Relaxed structures: BiTiF6

A uniaxial stress strained BiTiF6 along [0001]. Positive strain is tensile. The atoms and the rest of the lattice relaxed, so that the only stress is the imposed one.

BiTiF6 (R-3), -0.75% uniaxial strain along [0001], spin-polarized, relaxed in r2SCAN (VASP):
{"group": "R-3", "cell": {"a": 5.372, "c": 14.904}, "sites": [["Bi", "3a", 0, 0, 0], ["F", "18f", 0.0106, 0.3021, 0.578], ["Ti", "3b", 0, 0, 0.5]]}

BiTiF6 (R-3), -0.75% uniaxial strain along [0001], spin-polarized, relaxed in PBEsol (VASP):
{"group": "R-3", "cell": {"a": 5.587, "c": 14.633}, "sites": [["Bi", "3a", 0, 0, 0], ["F", "18f", 0.0304, 0.4029, 0.2448], ["Ti", "3b", 0, 0, 0.5]]}

BiTiF6 (R-3), +0.75% uniaxial strain along [0001], spin-polarized, relaxed in r2SCAN (VASP):
{"group": "R-3", "cell": {"a": 5.317, "c": 15.13}, "sites": [["Bi", "3a", 0, 0, 0], ["F", "18f", 0.0085, 0.7058, 0.5777], ["Ti", "3b", 0, 0, 0.5]]}

BiTiF6 (R-3), +0.75% uniaxial strain along [0001], spin-polarized, relaxed in PBEsol (VASP):
{"group": "R-3", "cell": {"a": 5.532, "c": 14.854}, "sites": [["Bi", "3a", 0, 0, 0], ["F", "18f", 0.0295, 0.6295, 0.2443], ["Ti", "3b", 0, 0, 0.5]]}

BiTiF6 (R-3), +1.5% uniaxial strain along [0001], spin-polarized, relaxed in r2SCAN (VASP) (doubtful):
{"group": "R-3", "cell": {"a": 5.292, "c": 15.242}, "sites": [["Bi", "3a", 0, 0, 0], ["F", "18f", 0.0078, 0.3031, 0.5775], ["Ti", "3b", 0, 0, 0.5]]}

BiTiF6 (R-3), +1.5% uniaxial strain along [0001], spin-polarized, relaxed in PBEsol (VASP):
{"group": "R-3", "cell": {"a": 5.5, "c": 14.965}, "sites": [["Bi", "3a", 0, 0, 0], ["F", "18f", 0.029, 0.3979, 0.2441], ["Ti", "3b", 0, 0, 0.5]]}

BiTiF6 (R-3), +1.5% uniaxial strain along [0001], other dimensions held, spin-polarized, relaxed in r2SCAN (VASP):
{"group": "R-3", "cell": {"a": 5.343, "c": 15.242}, "sites": [["Bi", "3a", 0, 0, 0], ["F", "18f", 0.0148, 0.304, 0.5775], ["Ti", "3b", 0, 0, 0.5]]}

BiTiF6 (R-3), +1.5% uniaxial strain along [0001], other dimensions held, spin-polarized, relaxed in PBEsol (VASP):
{"group": "R-3", "cell": {"a": 5.564, "c": 14.965}, "sites": [["Bi", "3a", 0, 0, 0], ["F", "18f", 0.0282, 0.6212, 0.244], ["Ti", "3b", 0, 0, 0.5]]}
